Relaxed structures: GaSb/In0.75Ga0.25As0.75Sb0.25 on GaSb(001)

Each layer is strained to the substrate's lattice, and an alloy is one quasirandom cell.

A superlattice of the two layers (As19Ga30In18Sb29), relaxed in r2SCAN:
96
Lattice="8.6394 0 0 0 8.6394 0 0 0 36.5255" pbc="T T T"
Ga 0.003 4.322 0.693
Ga 0.029 8.635 0.73
Ga 4.32 4.333 0.773
Ga 4.296 8.62 0.801
Sb 2.142 4.324 2.266
Sb 6.501 4.327 2.261
Sb 2.144 8.632 2.314
Sb 6.499 8.629 2.263
Ga 2.151 2.17 3.806
Ga 6.492 2.158 3.783
Ga 2.146 6.466 3.818
Ga 6.495 6.479 3.8
Sb 4.326 2.164 5.318
Sb 8.635 2.164 5.337
Sb 4.324 6.474 5.325
Sb 8.636 6.474 5.351
Ga 4.321 0.001 6.852
Ga 8.638 0.002 6.864
Ga 4.323 4.318 6.86
Ga 8.636 4.316 6.874
Sb 2.16 0.001 8.391
Sb 6.48 0.001 8.394
Sb 2.16 4.318 8.395
Sb 6.479 4.318 8.397
Ga 2.155 2.158 9.928
Ga 6.482 2.161 9.927
Ga 2.154 6.48 9.926
Ga 6.483 6.478 9.925
Sb 4.321 2.161 11.447
Sb 4.321 6.478 11.444
Sb 8.636 2.163 11.471
Sb 8.636 6.477 11.472
Ga 4.328 0 12.967
Ga 8.628 0.002 13.005
Ga 0.001 4.319 13.019
Ga 4.316 4.32 12.975
Sb 2.181 0.003 14.493
Sb 6.454 0.003 14.536
Sb 2.184 4.32 14.534
Sb 6.452 4.318 14.526
Ga 2.197 2.139 16.047
Ga 2.197 6.505 16.041
Ga 6.434 2.167 16.075
Ga 6.434 6.473 16.064
Sb 0.009 2.153 17.503
Sb 0.007 6.486 17.489
Sb 4.3 2.147 17.666
Sb 4.302 6.497 17.655
In 0.099 4.327 19.219
Ga 4.23 4.328 19.179
Ga 4.321 8.637 19.248
In 8.624 8.631 19.246
As 2.253 8.625 20.636
As 2.282 4.338 20.696
Sb 6.373 4.332 20.712
As 6.378 8.634 20.677
In 2.208 2.132 22.169
In 2.226 6.514 22.233
In 6.439 2.057 22.312
In 6.427 6.591 22.343
As 0.05 2.145 23.703
As 0.037 6.499 23.743
As 4.27 2.047 23.804
As 4.291 6.602 23.895
In 0.07 4.307 25.249
In 4.259 4.284 25.232
In 0.088 0.018 25.276
Ga 4.238 0.051 25.26
As 2.287 0.027 26.733
Sb 6.366 0.104 26.833
As 2.187 4.302 26.82
Sb 6.459 4.209 26.922
In 2.215 2.128 28.341
In 2.311 6.516 28.255
Ga 6.416 2.131 28.534
In 6.311 6.5 28.47
As 8.588 2.107 29.77
Sb 0.054 6.513 29.855
As 4.355 2.143 29.975
As 4.242 6.496 30.074
Ga 4.238 4.294 31.331
Ga 4.305 0.027 31.411
In 0.108 4.195 31.351
In 0.001 0.106 31.475
As 6.359 0.026 32.848
As 2.278 4.276 32.842
Sb 6.393 4.305 32.84
As 2.274 0.043 32.856
In 2.204 6.482 34.34
In 2.232 2.157 34.427
In 6.449 6.573 34.444
In 6.421 2.078 34.49
As 0.021 2.14 35.918
As 0.03 6.498 35.895
As 4.298 6.491 35.978
As 4.307 2.144 36.051
